Relaxed structures: I4/mcm FeSn2(101) on I41/amd Sn(110)

1 cell of FeSn2(101) on 4 of Sn(110), with [010] along [001]; the film is strained by −2.1% and −2.8% in the plane and +2.7% along its normal. The learned potential PET-MAD placed the film on the substrate, for up to three pairs of terminations. DFT then relaxed up to 6 Å on each side of the interface, with the rest of the substrate held and the rest of the film rigid, and the same atoms of each slab alone.

The interface (12 Fe and 48 Sn atoms), relaxed in r2SCAN+rVV10:
60
Lattice="-6.3705 0 0 0 -8.254 0 0 0 38.4" pbc="T T F"
Sn -4.773 -8.249 7.466
Sn -1.588 -8.249 7.466
Sn -6.366 -4.122 7.466
Sn -3.18 -4.122 7.466
Sn -5.563 -6.186 9.453
Sn -2.378 -6.186 9.453
Sn -3.97 -2.059 9.453
Sn -0.785 -2.059 9.453
Sn -6.36 -8.249 11.587
Sn -3.175 -8.249 11.587
Sn -4.768 -4.122 11.587
Sn -1.582 -4.122 11.587
Sn -0.519 -6.082 13.624
Sn -1.913 -1.919 13.608
Sn -3.796 -6.112 13.659
Sn -5.248 -1.971 13.658
Sn -3.511 -3.752 15.523
Sn -1.643 -7.959 15.701
Sn -4.647 -8.191 15.861
Sn -0.411 -4.211 15.997
Sn -4.327 -5.743 17.663
Sn -0.736 -1.747 17.679
Sn -4.033 -2.039 18.107
Sn -1.115 -6.314 18.179
Sn -5.131 -7.808 19.72
Sn -1.899 -3.693 19.707
Fe -3.006 -6.068 20.195
Fe -6.165 -1.941 20.207
Sn -1.939 -0.33 20.347
Sn -5.118 -4.415 20.351
Sn -0.79 -6.101 21.787
Sn -3.974 -1.961 21.791
Fe -2.978 -4.479 22.203
Fe -6.171 -0.35 22.222
Sn -4.016 -6.988 22.549
Sn -0.833 -2.858 22.547
Sn -5.139 -4.465 23.88
Sn -1.957 -0.334 23.89
Fe -6.159 -6.966 24.299
Fe -2.973 -2.839 24.293
Sn -1.95 -5.368 24.624
Sn -5.14 -1.243 24.63
Sn -4.011 -6.972 25.988
Sn -0.826 -2.845 25.988
Fe -6.17 -5.352 26.364
Fe -2.985 -1.225 26.364
Sn -0.826 -7.859 26.74
Sn -4.011 -3.732 26.74
Sn -1.958 -5.342 28.103
Sn -5.143 -1.215 28.103
Fe -2.985 -7.849 28.479
Fe -6.17 -3.722 28.479
Sn -5.143 -6.229 28.855
Sn -1.958 -2.102 28.855
Sn -0.826 -7.838 30.219
Sn -4.011 -3.711 30.219
Fe -2.985 -6.218 30.594
Fe -6.17 -2.091 30.594
Sn -0.826 -4.598 30.97
Sn -4.011 -0.471 30.97

The strained slab of I4/mcm FeSn2(101) alone (12 Fe and 24 Sn atoms), relaxed in r2SCAN+rVV10:
36
Lattice="-6.3705 0 0 0 -8.254 0 0 0 25.6" pbc="T T F"
Sn -4.882 -7.9 7.201
Sn -1.697 -3.773 7.201
Sn -5.005 -4.393 7.711
Sn -1.82 -0.266 7.711
Fe -2.994 -6.018 7.777
Fe -6.18 -1.891 7.777
Sn -0.724 -6.08 9.173
Sn -3.909 -1.952 9.173
Fe -2.951 -4.454 9.734
Fe -6.136 -0.327 9.734
Sn -3.99 -6.967 10.046
Sn -0.805 -2.84 10.046
Sn -5.121 -4.437 11.361
Sn -1.935 -0.31 11.361
Fe -6.13 -6.937 11.806
Fe -2.945 -2.81 11.806
Sn -1.919 -5.35 12.097
Sn -5.104 -1.223 12.097
Sn -3.988 -6.955 13.482
Sn -0.802 -2.828 13.482
Fe -6.146 -5.335 13.858
Fe -2.961 -1.208 13.858
Sn -0.802 -7.842 14.233
Sn -3.988 -3.715 14.233
Sn -1.935 -5.324 15.597
Sn -5.12 -1.197 15.597
Fe -2.961 -7.831 15.973
Fe -6.146 -3.704 15.973
Sn -5.12 -6.211 16.349
Sn -1.935 -2.084 16.349
Sn -0.802 -7.821 17.712
Sn -3.988 -3.693 17.712
Fe -2.961 -6.201 18.088
Fe -6.146 -2.074 18.088
Sn -0.802 -4.581 18.464
Sn -3.988 -0.454 18.464
